Relaxed structures from a DFT study of P at the Σ7 (21-30)[0001] symmetric tilt grain boundary in hcp Ru

They can include metastable forms and reference structures, such as a clean host or a free molecule. Learned potentials proposed many of the starting structures, and made any amorphous part.

A periodic cell (PRu107), relaxed in r2SCAN with the first 16 atoms held:
108
Lattice="4.2623 7.1544 0 -4.2623 7.1544 0 0 0 24.4834" pbc="T T T"
Ru 1.066 2.713 0.559
Ru -1.065 4.311 0.594
Ru 1.066 9.867 0.559
Ru -1.065 11.465 0.594
Ru -3.196 7.284 0.99
Ru 1.066 7.285 0.99
Ru -1.065 8.839 1.774
Ru 3.197 8.84 1.774
Ru 1.066 2.329 22.514
Ru 1.066 9.484 22.514
Ru -1.065 6.449 23.426
Ru 3.197 6.448 23.426
Ru 1.066 4.989 23.677
Ru 1.066 12.144 23.677
Ru -1.065 8.812 23.876
Ru 3.197 8.812 23.876
Ru 1.066 4.803 2.082
Ru 1.066 11.958 2.08
Ru -1.063 6.294 2.358
Ru 3.195 6.293 2.359
Ru 1.066 2.213 3.138
Ru 1.066 9.365 3.138
Ru -1.066 3.764 3.312
Ru -1.065 10.919 3.312
Ru -3.196 6.824 3.853
Ru 1.066 6.822 3.863
Ru -1.065 8.337 4.301
Ru 3.198 8.337 4.3
Ru 1.066 4.261 4.794
Ru 1.066 11.414 4.793
Ru -1.063 5.804 5.052
Ru 3.196 5.803 5.052
Ru -3.196 8.847 5.765
Ru 1.066 8.841 5.768
Ru -1.062 3.227 6.014
Ru -1.068 10.382 6.013
Ru -3.197 6.303 6.529
Ru 1.066 6.302 6.553
Ru -1.064 7.818 6.942
Ru 3.197 7.817 6.943
Ru 1.066 3.744 7.489
Ru 1.066 10.906 7.468
Ru -1.055 5.286 7.699
Ru -1.076 12.44 7.699
Ru -3.196 8.336 8.421
Ru 1.066 8.331 8.42
Ru -1.07 2.705 8.684
Ru -1.06 9.859 8.685
Ru -3.196 5.791 9.107
Ru 1.066 5.828 9.211
Ru -1.073 7.312 9.619
Ru 3.205 7.313 9.618
Ru 1.067 3.137 10.18
Ru 1.067 10.287 10.183
Ru -1.096 4.748 10.288
Ru -1.034 11.902 10.287
Ru -3.196 7.865 11.288
Ru 1.067 7.708 11.396
Ru -1.093 2.117 11.486
P 1.067 5.209 11.506
Ru -1.037 9.272 11.484
Ru -3.197 5.475 11.596
Ru 1.066 2.872 12.839
Ru -1.107 4.474 12.766
Ru -1.024 11.627 12.766
Ru 1.066 10.05 12.856
Ru -1.127 7.094 13.235
Ru 3.258 7.092 13.236
Ru 1.066 5.569 13.779
Ru -3.196 5.515 13.997
Ru -1.065 2.393 14.318
Ru -1.065 9.547 14.318
Ru 1.066 8.043 14.555
Ru -3.197 8.057 14.576
Ru -1.05 4.977 15.322
Ru -1.081 12.133 15.321
Ru 1.066 3.445 15.503
Ru 1.065 10.588 15.541
Ru -1.061 7.5 16.053
Ru 3.193 7.501 16.053
Ru -3.196 5.982 16.506
Ru 1.066 5.982 16.461
Ru -1.059 2.91 16.995
Ru -1.071 10.065 16.994
Ru -3.196 8.522 17.25
Ru 1.066 8.513 17.252
Ru -1.061 5.465 17.953
Ru 3.193 5.464 17.953
Ru 1.066 3.931 18.211
Ru 1.066 11.084 18.213
Ru -1.067 8 18.738
Ru 3.198 8 18.738
Ru -3.197 6.471 19.148
Ru 1.066 6.471 19.131
Ru -1.065 3.394 19.674
Ru -1.066 10.548 19.674
Ru 1.066 1.866 19.898
Ru 1.066 9.016 19.899
Ru -1.063 5.932 20.621
Ru 3.195 5.933 20.622
Ru 1.066 4.401 20.906
Ru 1.066 11.556 20.909
Ru -1.065 8.493 21.334
Ru 3.197 8.493 21.334
Ru -3.197 6.969 21.784
Ru 1.066 6.969 21.783
Ru -1.065 3.911 22.395
Ru -1.065 11.065 22.394

A periodic cell (PRu107), relaxed in r2SCAN with the first 16 atoms held:
108
Lattice="4.2623 7.1544 0 -4.2623 7.1544 0 0 0 24.4834" pbc="T T T"
Ru 1.066 2.713 0.559
Ru -1.065 4.311 0.594
Ru 1.066 9.867 0.559
Ru -1.065 11.465 0.594
Ru -3.196 7.284 0.99
Ru 1.066 7.285 0.99
Ru -1.065 8.839 1.774
Ru 3.197 8.84 1.774
Ru 1.066 2.329 22.514
Ru 1.066 9.484 22.514
Ru -1.065 6.449 23.426
Ru 3.197 6.448 23.426
Ru 1.066 4.989 23.677
Ru 1.066 12.144 23.677
Ru -1.065 8.812 23.876
Ru 3.197 8.812 23.876
Ru 1.066 4.825 2.076
Ru 1.066 11.98 2.074
Ru -1.065 6.315 2.348
Ru 3.197 6.315 2.349
Ru 1.066 2.268 3.138
Ru 1.066 9.421 3.139
Ru -1.065 3.81 3.31
Ru -1.065 10.964 3.31
Ru -3.196 6.881 3.846
Ru 1.066 6.882 3.847
Ru -1.065 8.406 4.307
Ru 3.197 8.406 4.307
Ru 1.066 4.34 4.788
Ru 1.066 11.495 4.785
Ru -1.063 5.881 5.06
Ru 3.195 5.881 5.06
Ru 1.066 1.795 5.753
Ru 1.066 8.944 5.752
Ru -1.065 3.325 6.003
Ru -1.065 10.479 6.003
Ru -3.196 6.409 6.544
Ru 1.066 6.409 6.562
Ru -1.066 7.939 6.93
Ru 3.198 7.939 6.93
Ru 1.066 3.867 7.466
Ru 1.066 11.02 7.465
Ru -1.061 5.398 7.728
Ru 3.193 5.399 7.728
Ru -3.197 8.47 8.42
Ru 1.066 8.462 8.419
Ru -1.06 2.856 8.683
Ru -1.07 10.01 8.683
Ru -3.196 5.934 9.161
Ru 1.065 5.936 9.21
Ru -1.062 7.456 9.625
Ru 3.194 7.455 9.625
Ru 1.066 10.538 10.139
Ru 1.066 3.401 10.173
Ru -1.051 4.932 10.35
Ru -1.08 12.085 10.349
Ru -3.196 8.028 11.108
Ru 1.067 8.007 11.128
Ru -1.066 2.357 11.364
Ru -1.064 9.511 11.364
Ru -3.197 5.481 11.666
Ru 1.066 5.523 11.885
Ru -1.134 7.073 12.466
Ru 3.266 7.075 12.467
Ru 1.066 2.862 12.832
Ru 1.066 10.038 12.818
Ru -1.11 4.458 12.907
Ru -1.02 11.613 12.907
Ru -3.196 5.51 14.057
Ru -1.09 2.144 14.198
P 1.065 5.293 14.172
Ru -1.04 9.298 14.197
Ru 1.066 7.749 14.317
Ru -3.196 7.893 14.437
Ru -1.087 4.84 15.378
Ru -1.044 11.994 15.377
Ru 1.065 3.219 15.486
Ru 1.065 10.37 15.488
Ru -1.071 7.388 16.079
Ru 3.203 7.388 16.078
Ru 1.066 5.905 16.484
Ru -3.197 5.874 16.559
Ru -1.069 2.801 16.99
Ru -1.061 9.956 16.99
Ru -3.196 8.426 17.252
Ru 1.066 8.42 17.254
Ru -1.056 5.385 17.988
Ru 3.188 5.385 17.988
Ru 1.066 3.841 18.195
Ru 1.066 11.004 18.215
Ru -1.066 7.915 18.728
Ru 3.197 7.915 18.728
Ru 1.066 6.402 19.146
Ru -3.196 6.401 19.163
Ru -1.063 3.324 19.665
Ru -1.068 10.478 19.664
Ru 1.066 1.792 19.891
Ru 1.066 8.939 19.886
Ru -1.064 5.885 20.634
Ru 3.195 5.885 20.634
Ru 1.066 4.356 20.901
Ru 1.066 11.509 20.902
Ru -1.065 8.453 21.342
Ru 3.197 8.453 21.342
Ru -3.196 6.94 21.791
Ru 1.066 6.938 21.785
Ru -1.065 3.894 22.396
Ru -1.065 11.048 22.397

A periodic cell (PRu107), relaxed in r2SCAN with the first 16 atoms held:
108
Lattice="4.2623 7.1544 0 -4.2623 7.1544 0 0 0 24.4834" pbc="T T T"
Ru 1.066 2.713 0.559
Ru -1.065 4.311 0.594
Ru 1.066 9.867 0.559
Ru -1.065 11.465 0.594
Ru -3.196 7.284 0.99
Ru 1.066 7.285 0.99
Ru -1.065 8.839 1.774
Ru 3.197 8.84 1.774
Ru 1.066 2.329 22.514
Ru 1.066 9.484 22.514
Ru -1.065 6.449 23.426
Ru 3.197 6.448 23.426
Ru 1.066 4.989 23.677
Ru 1.066 12.144 23.677
Ru -1.065 8.812 23.876
Ru 3.197 8.812 23.876
Ru 1.066 4.805 2.074
Ru 1.066 11.96 2.071
Ru -1.065 6.292 2.343
Ru 3.196 6.293 2.343
Ru 1.066 2.215 3.136
Ru 1.066 9.368 3.136
Ru -1.066 3.768 3.303
Ru -1.064 10.923 3.303
Ru -3.196 6.826 3.836
Ru 1.066 6.825 3.841
Ru -1.065 8.336 4.293
Ru 3.197 8.336 4.293
Ru 1.066 4.272 4.773
Ru 1.066 11.42 4.778
Ru -1.065 5.81 5.036
Ru 3.198 5.81 5.036
Ru -3.196 8.844 5.745
Ru 1.066 8.843 5.75
Ru -1.066 3.227 5.992
Ru -1.064 10.382 5.992
Ru -3.197 6.317 6.521
Ru 1.066 6.316 6.513
Ru -1.061 7.831 6.945
Ru 3.192 7.831 6.945
Ru 1.066 10.892 7.45
Ru 1.066 3.754 7.452
Ru -1.067 5.279 7.658
Ru -1.064 12.433 7.658
Ru -3.196 8.369 8.385
Ru 1.066 8.37 8.463
Ru -1.078 2.733 8.677
Ru -1.052 9.887 8.676
Ru -3.196 5.726 9.069
Ru 1.067 5.823 9.09
Ru -1.133 7.286 9.674
Ru 3.264 7.286 9.674
Ru 1.067 3.313 10.107
Ru 1.066 10.354 10.174
Ru -1.068 4.785 10.275
Ru -1.063 11.939 10.276
P -3.196 8.312 10.975
Ru 1.067 7.922 11.329
Ru -1.047 2.185 11.473
Ru -3.198 6.154 11.521
Ru -1.083 9.338 11.475
Ru 1.063 5.548 11.599
Ru -1.072 4.525 12.76
Ru -1.056 11.681 12.758
Ru 1.067 2.993 12.89
Ru 1.066 10.075 12.852
Ru -1.058 7.052 13.311
Ru 3.189 7.053 13.312
Ru -3.197 5.49 13.927
Ru 1.067 5.49 14.001
Ru -1.063 2.411 14.306
Ru -1.067 9.566 14.305
Ru -3.197 8.068 14.619
Ru 1.066 8.082 14.576
Ru -1.076 4.968 15.354
Ru -1.055 12.122 15.354
Ru 1.066 10.578 15.542
Ru 1.066 3.425 15.557
Ru -1.059 7.512 16.064
Ru 3.191 7.512 16.064
Ru -3.196 5.99 16.478
Ru 1.066 5.993 16.511
Ru -1.068 2.901 17.02
Ru -1.062 10.055 17.021
Ru -3.196 8.508 17.271
Ru 1.066 8.515 17.271
Ru -1.068 5.468 17.965
Ru 3.2 5.469 17.965
Ru 1.066 3.934 18.229
Ru 1.066 11.086 18.225
Ru -1.065 7.997 18.757
Ru 3.196 7.997 18.757
Ru -3.196 6.472 19.158
Ru 1.066 6.469 19.162
Ru -1.066 3.396 19.682
Ru -1.065 10.55 19.682
Ru 1.066 1.864 19.907
Ru 1.066 9.021 19.908
Ru -1.066 5.931 20.637
Ru 3.198 5.931 20.636
Ru 1.066 4.402 20.918
Ru 1.066 11.556 20.916
Ru -1.065 8.493 21.341
Ru 3.197 8.493 21.341
Ru -3.197 6.97 21.79
Ru 1.066 6.97 21.793
Ru -1.065 3.908 22.401
Ru -1.065 11.063 22.401

A periodic cell (PRu108), relaxed in r2SCAN with the first 16 atoms held:
109
Lattice="4.2623 7.1544 0 -4.2623 7.1544 0 0 0 24.4834" pbc="T T T"
Ru 1.066 2.713 0.559
Ru -1.065 4.311 0.594
Ru 1.066 9.867 0.559
Ru -1.065 11.465 0.594
Ru -3.196 7.284 0.99
Ru 1.066 7.285 0.99
Ru -1.065 8.839 1.774
Ru 3.197 8.84 1.774
Ru 1.066 2.329 22.514
Ru 1.066 9.484 22.514
Ru -1.065 6.449 23.426
Ru 3.197 6.448 23.426
Ru 1.066 4.989 23.677
Ru 1.066 12.144 23.677
Ru -1.065 8.812 23.876
Ru 3.197 8.812 23.876
Ru 1.072 4.814 2.056
Ru 1.073 11.967 2.056
Ru -1.057 6.297 2.325
Ru 3.205 6.298 2.326
Ru 1.073 2.228 3.112
Ru 1.075 9.382 3.113
Ru -1.053 3.78 3.281
Ru -1.055 10.937 3.282
Ru -3.184 6.838 3.813
Ru 1.081 6.838 3.814
Ru 3.215 8.349 4.267
Ru -1.05 8.353 4.262
Ru 1.082 4.282 4.755
Ru 1.084 11.437 4.753
Ru -1.045 5.821 5.007
Ru 3.215 5.822 5.011
Ru -3.178 8.873 5.707
Ru 1.093 8.873 5.7
Ru -1.044 3.251 5.96
Ru -1.042 10.404 5.961
Ru -3.17 6.326 6.486
Ru 1.087 6.33 6.486
Ru -1.035 7.857 6.828
Ru 3.221 7.849 6.882
Ru 1.09 3.771 7.417
Ru 1.097 10.931 7.414
Ru -1.041 12.464 7.649
Ru -1.034 5.307 7.654
Ru -3.174 8.368 8.326
Ru 1.109 8.365 8.345
Ru -1.028 2.726 8.618
Ru -1.03 9.885 8.625
Ru -3.181 5.812 9.076
Ru 1.117 5.832 9.105
Ru -1.058 7.376 9.422
Ru 3.261 7.329 9.507
Ru 1.097 3.208 10.107
Ru 1.105 10.385 10.123
Ru -1.045 4.752 10.239
Ru -0.998 11.902 10.233
Ru 1.204 7.901 11.029
Ru -3.169 7.864 11.191
Ru -1.005 2.219 11.41
Ru -1.033 9.371 11.405
P -0.699 6.697 11.521
Ru 1.195 5.306 11.601
Ru -3.222 5.471 11.629
Ru 1.084 2.85 12.846
Ru -1.079 4.454 12.838
Ru 1.075 9.983 12.841
Ru -1.018 11.572 12.84
Ru 3.155 7.019 13.241
Ru -1.271 7.026 13.579
Ru 1.067 5.489 14.016
Ru 1.001 12.601 14.054
Ru -1.099 2.366 14.335
Ru -1.077 9.51 14.384
Ru -3.286 8.039 14.703
Ru 1.046 8.003 14.659
Ru -1.094 4.957 15.387
Ru -1.104 12.086 15.408
Ru 1.03 3.408 15.574
Ru 1.049 10.547 15.589
Ru 3.162 7.471 16.137
Ru -1.089 7.488 16.208
Ru -3.234 5.965 16.559
Ru 1.032 5.963 16.56
Ru -1.091 2.874 17.048
Ru -1.094 10.029 17.047
Ru -3.229 8.494 17.326
Ru 1.048 8.492 17.316
Ru -1.091 5.441 18.012
Ru 3.172 5.441 18.014
Ru 1.042 3.906 18.258
Ru 1.045 11.059 18.256
Ru -1.087 7.982 18.805
Ru 3.175 7.976 18.787
Ru -3.216 6.456 19.194
Ru 1.047 6.453 19.192
Ru -1.082 3.378 19.712
Ru -1.082 10.535 19.716
Ru 1.048 1.85 19.94
Ru 1.051 9.003 19.937
Ru -1.079 5.92 20.664
Ru 3.184 5.921 20.664
Ru 1.053 4.395 20.936
Ru 1.054 11.548 20.936
Ru -1.074 8.479 21.366
Ru 3.186 8.477 21.363
Ru -3.207 6.964 21.815
Ru 1.056 6.964 21.814
Ru -1.072 3.902 22.412
Ru -1.072 11.056 22.41

A periodic cell (PRu108), relaxed in r2SCAN with the first 16 atoms held:
109
Lattice="4.2623 7.1544 0 -4.2623 7.1544 0 0 0 24.4834" pbc="T T T"
Ru 1.066 2.713 0.559
Ru -1.065 4.311 0.594
Ru 1.066 9.867 0.559
Ru -1.065 11.465 0.594
Ru -3.196 7.284 0.99
Ru 1.066 7.285 0.99
Ru -1.065 8.839 1.774
Ru 3.197 8.84 1.774
Ru 1.066 2.329 22.514
Ru 1.066 9.484 22.514
Ru -1.065 6.449 23.426
Ru 3.197 6.448 23.426
Ru 1.066 4.989 23.677
Ru 1.066 12.144 23.677
Ru -1.065 8.812 23.876
Ru 3.197 8.812 23.876
Ru 1.071 4.822 2.053
Ru 1.072 11.976 2.053
Ru -1.058 6.307 2.322
Ru 3.204 6.305 2.322
Ru 1.073 2.25 3.112
Ru 1.073 9.404 3.113
Ru -1.055 3.798 3.282
Ru -1.055 10.951 3.28
Ru -3.183 6.861 3.807
Ru 1.078 6.861 3.808
Ru -1.051 8.378 4.266
Ru 3.21 8.38 4.263
Ru 1.082 4.315 4.748
Ru 1.081 11.469 4.748
Ru -1.049 5.854 5.005
Ru 3.214 5.853 5.008
Ru -3.176 8.911 5.698
Ru 1.082 8.909 5.701
Ru -1.046 3.287 5.947
Ru -1.045 10.441 5.954
Ru -3.177 6.371 6.485
Ru 1.091 6.368 6.486
Ru 3.221 7.897 6.846
Ru -1.041 7.893 6.878
Ru 1.095 3.819 7.404
Ru 1.087 10.97 7.407
Ru -1.039 5.349 7.64
Ru -1.036 12.503 7.649
Ru -3.164 8.422 8.336
Ru 1.09 8.421 8.342
Ru -1.034 2.801 8.623
Ru -1.037 9.943 8.619
Ru -3.171 5.886 9.091
Ru 1.111 5.882 9.084
Ru -1.027 7.378 9.477
Ru 3.223 7.417 9.457
Ru 1.112 3.321 10.097
Ru 1.077 10.459 10.085
Ru -1.024 4.842 10.219
Ru -1.039 12.028 10.279
Ru 1.085 7.911 11.033
Ru -3.093 7.952 10.979
Ru -1.043 2.287 11.281
Ru -1.027 9.403 11.386
Ru -3.12 5.399 11.589
Ru 1.06 5.474 11.619
Ru 3.421 6.943 12.077
Ru 1.055 2.842 12.816
Ru -1.078 4.419 12.781
Ru 1.071 9.98 12.819
Ru -1.062 11.575 12.813
Ru -1.08 6.978 13.25
Ru 0.976 5.399 14.035
Ru -3.191 5.456 14.005
P 2.944 6.809 14.175
Ru -1.089 2.309 14.29
Ru -1.114 9.485 14.321
Ru -3.226 7.956 14.564
Ru 0.974 7.982 14.66
Ru -1.111 4.85 15.395
Ru -1.087 12 15.436
Ru 1.039 3.324 15.574
Ru 1.041 10.485 15.56
Ru -1.118 7.431 16.11
Ru 3.187 7.457 16.28
Ru -3.193 5.911 16.561
Ru 1.011 5.918 16.555
Ru -1.092 2.822 17.048
Ru -1.095 9.972 17.055
Ru 1.024 8.448 17.325
Ru -3.207 8.45 17.328
Ru -1.086 5.412 18.011
Ru 3.176 5.407 18.015
Ru 1.047 3.873 18.252
Ru 1.042 11.029 18.252
Ru -1.086 7.943 18.792
Ru 3.176 7.957 18.839
Ru -3.215 6.422 19.195
Ru 1.048 6.425 19.196
Ru -1.081 3.353 19.706
Ru -1.081 10.506 19.711
Ru 1.054 1.823 19.939
Ru 1.045 8.978 19.943
Ru -1.077 5.9 20.659
Ru 3.183 5.901 20.67
Ru 1.056 4.376 20.933
Ru 1.054 11.531 20.933
Ru -1.075 8.458 21.365
Ru 3.188 8.465 21.371
Ru -3.204 6.95 21.814
Ru 1.054 6.949 21.815
Ru -1.071 3.897 22.413
Ru -1.071 11.049 22.414

A periodic cell (PRu108), relaxed in r2SCAN with the first 16 atoms held:
109
Lattice="4.2623 7.1544 0 -4.2623 7.1544 0 0 0 24.4834" pbc="T T T"
Ru 1.066 2.713 0.559
Ru -1.065 4.311 0.594
Ru 1.066 9.867 0.559
Ru -1.065 11.465 0.594
Ru -3.196 7.284 0.99
Ru 1.066 7.285 0.99
Ru -1.065 8.839 1.774
Ru 3.197 8.84 1.774
Ru 1.066 2.329 22.514
Ru 1.066 9.484 22.514
Ru -1.065 6.449 23.426
Ru 3.197 6.448 23.426
Ru 1.066 4.989 23.677
Ru 1.066 12.144 23.677
Ru -1.065 8.812 23.876
Ru 3.197 8.812 23.876
Ru 1.065 4.819 2.051
Ru 1.066 11.974 2.051
Ru -1.066 6.304 2.319
Ru 3.197 6.303 2.32
Ru 1.066 2.245 3.108
Ru 1.066 9.401 3.108
Ru -1.066 3.793 3.279
Ru -1.066 10.948 3.278
Ru -3.196 6.857 3.804
Ru 1.066 6.856 3.802
Ru -1.065 8.375 4.257
Ru 3.198 8.372 4.261
Ru 1.065 4.308 4.74
Ru 1.066 11.463 4.741
Ru -1.065 5.845 5.002
Ru 3.197 5.846 5.005
Ru -3.198 8.9 5.694
Ru 1.067 8.899 5.692
Ru -1.065 3.277 5.94
Ru -1.066 10.433 5.945
Ru -3.199 6.361 6.483
Ru 1.067 6.363 6.479
Ru -1.067 7.883 6.856
Ru 3.198 7.877 6.863
Ru 1.066 3.808 7.402
Ru 1.066 10.965 7.399
Ru -1.063 5.344 7.643
Ru -1.066 12.494 7.644
Ru -3.2 8.412 8.313
Ru 1.066 8.413 8.295
Ru -1.067 2.779 8.619
Ru -1.065 9.942 8.622
Ru -3.214 5.866 9.089
Ru 1.089 5.879 9.09
Ru -1.085 7.353 9.421
Ru 3.204 7.385 9.48
Ru 1.075 3.299 10.072
Ru 1.062 10.455 10.08
Ru -1.06 4.804 10.202
Ru -1.059 11.984 10.256
Ru 0.936 7.955 10.932
Ru -3.09 7.935 10.975
Ru -1.043 2.26 11.301
Ru -1.075 9.485 11.345
Ru -3.12 5.427 11.615
Ru 1.002 5.431 11.603
Ru 1.058 2.862 12.83
Ru -1.054 4.422 12.803
Ru 4.02 7.21 12.848
P 1.836 7.335 12.847
Ru 1.059 10.017 12.832
Ru -1.043 11.708 12.832
Ru -1.086 6.996 13.252
Ru -3.112 5.403 14.044
Ru 1 5.423 14.05
Ru -1.071 9.559 14.346
Ru -1.043 2.317 14.363
Ru -3.11 8.011 14.715
Ru 0.959 8.035 14.751
Ru -1.06 4.868 15.437
Ru -1.061 12.048 15.419
Ru 1.07 3.351 15.602
Ru 1.063 10.506 15.597
Ru -1.084 7.434 16.186
Ru 3.203 7.444 16.192
Ru -3.202 5.935 16.56
Ru 1.08 5.943 16.559
Ru -1.066 2.835 17.053
Ru -1.065 10.011 17.052
Ru -3.195 8.467 17.348
Ru 1.064 8.465 17.367
Ru -1.063 5.425 18.012
Ru 3.198 5.419 18.017
Ru 1.063 3.886 18.262
Ru 1.069 11.042 18.265
Ru 3.2 7.95 18.794
Ru -1.066 7.951 18.808
Ru -3.195 6.433 19.195
Ru 1.063 6.435 19.199
Ru -1.065 3.36 19.724
Ru -1.067 10.515 19.72
Ru 1.065 1.826 19.945
Ru 1.066 8.981 19.946
Ru -1.065 5.906 20.667
Ru 3.197 5.906 20.668
Ru 1.065 4.383 20.942
Ru 1.066 11.538 20.941
Ru -1.064 8.468 21.372
Ru 3.197 8.464 21.369
Ru -3.195 6.955 21.817
Ru 1.066 6.954 21.818
Ru -1.065 3.897 22.413
Ru -1.064 11.051 22.414

A periodic cell (PRu107), relaxed in r2SCAN with the first 16 atoms held:
108
Lattice="4.2623 7.1544 0 -4.2623 7.1544 0 0 0 24.4834" pbc="T T T"
Ru 1.066 2.713 0.559
Ru -1.065 4.311 0.594
Ru 1.066 9.867 0.559
Ru -1.065 11.465 0.594
Ru -3.196 7.284 0.99
Ru 1.066 7.285 0.99
Ru -1.065 8.839 1.774
Ru 3.197 8.84 1.774
Ru 1.066 2.329 22.514
Ru 1.066 9.484 22.514
Ru -1.065 6.449 23.426
Ru 3.197 6.448 23.426
Ru 1.066 4.989 23.677
Ru 1.066 12.144 23.677
Ru -1.065 8.812 23.876
Ru 3.197 8.812 23.876
Ru 1.066 4.819 2.062
Ru 1.066 11.973 2.062
Ru -1.065 6.305 2.33
Ru 3.197 6.305 2.332
Ru 1.066 2.245 3.124
Ru 1.066 9.4 3.124
Ru -1.065 3.793 3.295
Ru -1.066 10.946 3.294
Ru -3.195 6.857 3.821
Ru 1.066 6.857 3.821
Ru -1.065 8.375 4.28
Ru 3.198 8.374 4.28
Ru 1.067 4.308 4.763
Ru 1.066 11.463 4.763
Ru -1.065 5.848 5.021
Ru 3.198 5.848 5.022
Ru -3.195 8.897 5.726
Ru 1.066 8.896 5.726
Ru -1.065 3.277 5.969
Ru -1.065 10.431 5.973
Ru -3.196 6.365 6.503
Ru 1.066 6.365 6.503
Ru -1.065 7.892 6.915
Ru 3.198 7.888 6.906
Ru 1.066 3.811 7.426
Ru 1.065 10.966 7.426
Ru -1.065 5.344 7.654
Ru -1.065 12.496 7.657
Ru -3.195 8.425 8.387
Ru 1.065 8.425 8.387
Ru -1.065 2.794 8.652
Ru -1.065 9.956 8.658
Ru -3.201 5.859 9.086
Ru 1.073 5.859 9.085
Ru -1.065 7.377 9.529
Ru 3.198 7.385 9.535
Ru 1.081 3.304 10.123
Ru 1.052 10.459 10.123
Ru -1.065 4.834 10.253
Ru -1.065 12.019 10.279
Ru -3.165 7.884 11.128
Ru 1.036 7.886 11.128
Ru -1.065 2.26 11.331
Ru -1.066 9.42 11.418
Ru -3.15 5.559 11.616
Ru 1.018 5.561 11.616
Ru 1.062 2.884 12.806
Ru -1.065 4.455 12.79
Ru 1.071 10.039 12.806
Ru -1.065 11.764 12.812
Ru -1.065 7.021 13.25
P 3.196 6.882 13.876
Ru -3.145 5.465 14.029
Ru 1.017 5.464 14.03
Ru -1.066 2.31 14.252
Ru -1.065 9.54 14.278
Ru -3.181 7.991 14.561
Ru 1.049 7.991 14.561
Ru -1.065 4.868 15.39
Ru -1.065 12.031 15.427
Ru 1.062 3.341 15.544
Ru 1.069 10.496 15.545
Ru -1.065 7.461 16.062
Ru 3.197 7.443 16.18
Ru -3.172 5.934 16.547
Ru 1.042 5.934 16.547
Ru -1.066 2.833 17.029
Ru -1.065 9.997 17.029
Ru -3.19 8.462 17.293
Ru 1.06 8.462 17.294
Ru -1.065 5.424 17.995
Ru 3.197 5.424 17.993
Ru 1.067 3.886 18.236
Ru 1.065 11.04 18.236
Ru -1.066 7.955 18.77
Ru 3.197 7.96 18.796
Ru -3.195 6.432 19.183
Ru 1.064 6.432 19.183
Ru -1.065 3.359 19.688
Ru -1.066 10.512 19.692
Ru 1.068 1.829 19.921
Ru 1.064 8.983 19.921
Ru -1.065 5.906 20.651
Ru 3.197 5.907 20.659
Ru 1.067 4.379 20.922
Ru 1.065 11.533 20.922
Ru -1.065 8.468 21.352
Ru 3.197 8.47 21.355
Ru -3.195 6.954 21.805
Ru 1.064 6.954 21.805
Ru -1.065 3.9 22.406
Ru -1.065 11.052 22.408

A slab (PRu107, net moment 5.8 μB), relaxed in r2SCAN with the first 16 atoms held:
108
Lattice="4.2623 7.1544 0 -4.2623 7.1544 0 0 0 36.46" pbc="T T F"
Ru 1.067 2.347 16.278
Ru 1.067 9.502 16.278
Ru -1.064 6.462 17.182
Ru 3.198 6.462 17.182
Ru 1.067 4.999 17.436
Ru 1.067 12.153 17.436
Ru -1.064 8.826 17.639
Ru 3.198 8.826 17.639
Ru 1.067 2.718 18.807
Ru -1.064 4.32 18.838
Ru 1.067 9.873 18.807
Ru -1.064 11.473 18.838
Ru -3.195 7.293 19.244
Ru 1.067 7.293 19.244
Ru -1.064 8.841 20.022
Ru 3.198 8.842 20.022
P 1.067 4.675 5.337
Ru -1.045 4.435 6.465
Ru -1.084 11.589 6.465
Ru 1.067 2.816 6.763
Ru 1.067 10.057 6.763
Ru -1.087 6.959 7.321
Ru 3.221 6.959 7.321
Ru -3.195 5.428 7.57
Ru 1.067 5.473 7.579
Ru -1.053 2.342 8.138
Ru -1.076 9.496 8.138
Ru 1.067 8.009 8.427
Ru -3.195 7.98 8.453
Ru -1.057 4.948 9.015
Ru -1.072 12.102 9.015
Ru 1.067 3.409 9.308
Ru 1.067 10.574 9.289
Ru -1.062 7.466 9.902
Ru 3.196 7.466 9.902
Ru -3.195 5.944 10.216
Ru 1.067 5.951 10.24
Ru -1.063 2.88 10.79
Ru -1.065 10.035 10.79
Ru -3.195 8.493 11.066
Ru 1.067 8.5 11.058
Ru -1.066 5.436 11.723
Ru 3.2 5.436 11.723
Ru 1.067 3.908 11.991
Ru 1.067 11.059 11.99
Ru -1.064 7.982 12.537
Ru 3.198 7.982 12.537
Ru -3.195 6.454 12.907
Ru 1.067 6.456 12.907
Ru -1.063 3.385 13.448
Ru -1.065 10.539 13.448
Ru 1.067 1.853 13.685
Ru 1.067 9.008 13.683
Ru -1.064 5.928 14.386
Ru 3.198 5.928 14.386
Ru 1.067 4.403 14.682
Ru 1.067 11.557 14.68
Ru -1.064 8.486 15.117
Ru 3.198 8.486 15.117
Ru -3.195 6.97 15.552
Ru 1.067 6.97 15.551
Ru -1.065 3.916 16.166
Ru -1.064 11.071 16.166
Ru 1.067 4.815 20.318
Ru 1.067 11.971 20.314
Ru -1.063 6.303 20.599
Ru 3.197 6.303 20.599
Ru 1.067 2.237 21.374
Ru 1.067 9.391 21.373
Ru -1.065 3.786 21.544
Ru -1.063 10.941 21.544
Ru -3.195 6.847 22.093
Ru 1.067 6.845 22.1
Ru -1.063 8.362 22.533
Ru 3.197 8.362 22.532
Ru 1.067 4.296 23.022
Ru 1.067 11.451 23.025
Ru -1.06 5.835 23.304
Ru 3.195 5.835 23.304
Ru -3.195 8.883 23.974
Ru 1.067 8.881 23.974
Ru -1.063 3.267 24.218
Ru -1.065 10.422 24.218
Ru -3.195 6.337 24.781
Ru 1.067 6.334 24.807
Ru -1.065 7.858 25.144
Ru 3.2 7.858 25.144
Ru 1.067 3.787 25.697
Ru 1.067 10.945 25.683
Ru -1.062 5.31 25.973
Ru -1.066 12.465 25.973
Ru -3.195 8.413 26.618
Ru 1.067 8.39 26.625
Ru -1.062 2.779 26.895
Ru -1.066 9.933 26.895
Ru -3.195 5.839 27.428
Ru 1.067 5.838 27.479
Ru -1.068 7.336 27.786
Ru 3.203 7.336 27.786
Ru 1.067 3.328 28.329
Ru 1.067 10.393 28.362
Ru -1.111 4.79 28.604
Ru -1.017 11.944 28.604
Ru -3.195 7.732 29.209
Ru 1.067 7.88 29.162
Ru -1.001 2.254 29.422
Ru -1.126 9.408 29.422
Ru -3.195 5.451 29.943
